Relaxed surfaces of Ce3Ni3Sb4 (I-43d)

Miller indices refer to the conventional cell with roughly a = 9.5 Å. A slab's termination, or an adsorbate's site, needn't be the most stable one. Unless it was free, the lattice is the bulk crystal's, which may come from another functional.

A (110) slab with N added as an adsorbate (Ce12NNi12Sb16), relaxed in RPBE with the first 31 atoms held:
41
Lattice="8.3317 0 0 -2.7772 7.8552 0 0 0 29.1856" pbc="T T F"
Sb 5.703 0.012 6.681
Sb 2.312 3.281 7.453
Ni 4.747 2.231 7.614
Ce 4.769 5.297 7.557
Ni 2.134 5.828 8.229
Ce -0.603 1.981 8.317
Sb -0.457 5.307 8.681
Ce 3.496 0.521 9.129
Ni -2.122 7.268 9.321
Sb 3.661 7.194 9.928
Sb 5.117 3.24 9.989
Ni -0.674 3.486 10.727
Ce 2.057 4.459 10.76
Sb 0.963 1.406 11.051
Ce -2.094 5.925 11.625
Ni 3.48 1.989 11.665
Sb 0.941 7.255 12.265
Ce 6.245 1.499 12.493
Ni 3.449 6.408 12.507
Sb -0.076 3.964 13.337
Sb 4.089 3.964 13.349
Ce 2.079 1.499 14.192
Ni -0.716 6.408 14.178
Sb 5.107 7.255 14.42
Ni -0.686 1.989 15.02
Ce 2.072 5.925 15.061
Sb 5.128 1.406 15.635
Ce 6.223 4.459 15.926
Ni 3.492 3.486 15.958
Sb 0.951 3.24 16.697
Sb -0.505 7.194 16.758
Ni 2.228 7.397 17.434
Ce 7.577 0.54 17.605
Sb 3.738 5.254 17.943
Ni -2.064 6.031 18.506
Ce 3.616 1.857 18.571
Ni 0.546 2.295 19.091
Sb 6.685 3.588 19.171
N 4.451 0.032 19.263
Ce 0.826 5.966 19.437
Sb 1.173 0.125 20.19

A (110) slab with N added as an adsorbate (Ce12NNi12Sb16), relaxed in RPBE with the first 31 atoms held:
41
Lattice="8.3317 0 0 -2.7772 7.8552 0 0 0 29.1856" pbc="T T F"
Sb 5.703 0.012 6.681
Sb 2.312 3.281 7.453
Ni 4.747 2.231 7.614
Ce 4.769 5.297 7.557
Ni 2.134 5.828 8.229
Ce -0.603 1.981 8.317
Sb -0.457 5.307 8.681
Ce 3.496 0.521 9.129
Ni -2.122 7.268 9.321
Sb 3.661 7.194 9.928
Sb 5.117 3.24 9.989
Ni -0.674 3.486 10.727
Ce 2.057 4.459 10.76
Sb 0.963 1.406 11.051
Ce -2.094 5.925 11.625
Ni 3.48 1.989 11.665
Sb 0.941 7.255 12.265
Ce 6.245 1.499 12.493
Ni 3.449 6.408 12.507
Sb -0.076 3.964 13.337
Sb 4.089 3.964 13.349
Ce 2.079 1.499 14.192
Ni -0.716 6.408 14.178
Sb 5.107 7.255 14.42
Ni -0.686 1.989 15.02
Ce 2.072 5.925 15.061
Sb 5.128 1.406 15.635
Ce 6.223 4.459 15.926
Ni 3.492 3.486 15.958
Sb 0.951 3.24 16.697
Sb -0.505 7.194 16.758
Ce 7.665 0.541 17.561
Ni 1.992 7.396 17.579
Sb 3.738 5.342 17.948
Ce 3.637 1.962 18.503
Ni -2.022 5.907 18.504
Ni 0.631 2.193 19.08
Sb 6.613 3.382 19.208
Ce 0.751 5.544 19.243
N 0.952 7.774 19.413
Sb 1.509 0.026 20.134

A (110) slab with N added as an adsorbate (Ce12NNi12Sb16), relaxed in RPBE with the first 31 atoms held:
41
Lattice="8.3317 0 0 -2.7772 7.8552 0 0 0 29.1856" pbc="T T F"
Sb 5.703 0.012 6.681
Sb 2.312 3.281 7.453
Ni 4.747 2.231 7.614
Ce 4.769 5.297 7.557
Ni 2.134 5.828 8.229
Ce -0.603 1.981 8.317
Sb -0.457 5.307 8.681
Ce 3.496 0.521 9.129
Ni -2.122 7.268 9.321
Sb 3.661 7.194 9.928
Sb 5.117 3.24 9.989
Ni -0.674 3.486 10.727
Ce 2.057 4.459 10.76
Sb 0.963 1.406 11.051
Ce -2.094 5.925 11.625
Ni 3.48 1.989 11.665
Sb 0.941 7.255 12.265
Ce 6.245 1.499 12.493
Ni 3.449 6.408 12.507
Sb -0.076 3.964 13.337
Sb 4.089 3.964 13.349
Ce 2.079 1.499 14.192
Ni -0.716 6.408 14.178
Sb 5.107 7.255 14.42
Ni -0.686 1.989 15.02
Ce 2.072 5.925 15.061
Sb 5.128 1.406 15.635
Ce 6.223 4.459 15.926
Ni 3.492 3.486 15.958
Sb 0.951 3.24 16.697
Sb -0.505 7.194 16.758
Ni 2.098 7.234 17.269
Ce 7.68 0.517 17.533
Sb 3.725 5.266 18.014
Ni -2.051 5.916 18.519
Ce 3.543 1.738 18.556
Ni 0.551 2.185 19.062
Sb 6.578 3.389 19.184
Ce 0.682 5.692 19.295
N 0.629 7.811 19.837
Sb 1.258 0.028 20.287
